Relaxed point defects in ZrN (Fm-3m)

Each is one defect in a periodic cell, named by the atoms that it adds and removes. Nearby atoms may have rearranged, and its site needn't be the most stable one. Unless it was free, the lattice is the bulk crystal's, which may come from another functional.

Mo in place of one Zr atom (MoN27Zr26), relaxed in r2SCAN:
54
Lattice="6.879 0 -6.879 -6.879 -6.879 0 0 6.879 -6.879" pbc="T T T"
N 2.292 2.292 -11.467
Zr 4.583 2.296 -11.462
Zr 2.296 4.583 -11.462
N 4.588 4.588 -11.467
N 0 0 -11.435
N 0 -2.306 -9.185
N -2.306 0 -9.185
N 2.306 0 -9.185
N 0 2.306 -9.185
Zr 2.296 2.296 -9.175
N 4.588 2.292 -9.171
N 2.292 4.588 -9.171
Zr 4.583 4.583 -9.175
Zr 0 0 -9.131
N 0 -4.556 -6.879
N -2.306 -2.306 -6.879
Zr 0 -2.252 -6.879
N 2.306 -2.306 -6.879
N -4.556 0 -6.879
Zr -2.252 0 -6.879
N 0 0 -6.879
Zr 2.252 0 -6.879
N 4.556 0 -6.879
N -2.306 2.306 -6.879
Zr 0 2.252 -6.879
N 2.306 2.306 -6.879
Zr 4.618 2.261 -6.879
N 0 4.556 -6.879
Zr 2.261 4.618 -6.879
Zr -4.583 -4.583 -4.583
N -2.292 -4.588 -4.588
Zr 0 -4.618 -4.618
N -4.588 -2.292 -4.588
Zr -2.296 -2.296 -4.583
N 0 -2.306 -4.573
Zr -4.618 0 -4.618
N -2.306 0 -4.573
Zr 0 0 -4.627
N 2.306 0 -4.573
Zr 4.618 0 -4.618
N 0 2.306 -4.573
Zr 0 4.618 -4.618
N -4.588 -4.588 -2.292
Zr -2.296 -4.583 -2.296
Zr -4.583 -2.296 -2.296
N -2.292 -2.292 -2.292
Zr 0 -2.261 -2.261
Zr -2.261 0 -2.261
N 0 0 -2.323
Zr 2.261 0 -2.261
Zr 0 2.261 -2.261
Zr -4.618 -4.618 0
Zr -2.261 -2.261 0
Mo 0 0 0

Mo in place of one N atom (MoN26Zr27), relaxed in r2SCAN:
54
Lattice="6.879 0 -6.879 -6.879 -6.879 0 0 6.879 -6.879" pbc="T T T"
Zr 0.016 0.016 -13.742
Zr 4.57 4.57 -13.742
N -0.052 -0.052 -11.465
Mo 2.293 2.293 -11.465
N 4.638 4.638 -11.465
Zr 6.874 4.591 -11.465
Zr 4.591 6.874 -11.465
N -0.008 -2.285 -9.164
Zr 2.293 -2.288 -9.167
N -2.285 -0.008 -9.164
Zr 0.016 0.016 -9.188
Zr 4.57 0.016 -9.188
Zr -2.288 2.293 -9.167
Zr 6.874 2.293 -9.167
Zr 0.016 4.57 -9.188
Zr 4.57 4.57 -9.188
Zr 2.293 6.874 -9.167
N 2.293 -0.052 -9.12
N -0.052 2.293 -9.12
N 4.638 2.293 -9.12
N 2.293 4.638 -9.12
Zr 2.293 2.293 -9.031
N -0.052 -4.586 -6.931
N -2.285 -2.285 -6.887
Zr 0.016 -2.309 -6.863
N 2.293 -2.241 -6.931
N -4.586 -0.052 -6.931
Zr -2.309 0.016 -6.863
N -0.008 -0.008 -6.887
Zr 2.293 -0.005 -6.884
N 4.594 -0.008 -6.887
N -2.241 2.293 -6.931
Zr -0.005 2.293 -6.884
Zr 4.591 2.293 -6.884
N -0.008 4.594 -6.887
Zr 2.293 4.591 -6.884
N 2.293 2.293 -6.82
N -2.352 -4.586 -4.586
Zr -0.141 -4.586 -4.586
N -4.586 -2.352 -4.586
Zr -2.288 -2.288 -4.586
N -0.052 -2.241 -4.586
Zr 2.293 -2.152 -4.586
Zr -4.586 -0.141 -4.586
N -2.241 -0.052 -4.586
Zr -0.005 -0.005 -4.586
N 2.293 0.059 -4.586
Zr -2.152 2.293 -4.586
N 0.059 2.293 -4.586
Zr 2.293 2.293 -4.586
N -4.586 -4.586 -2.352
N -2.285 -2.285 -2.285
N -0.008 -0.008 -2.285
Zr -4.586 -4.586 -0.141
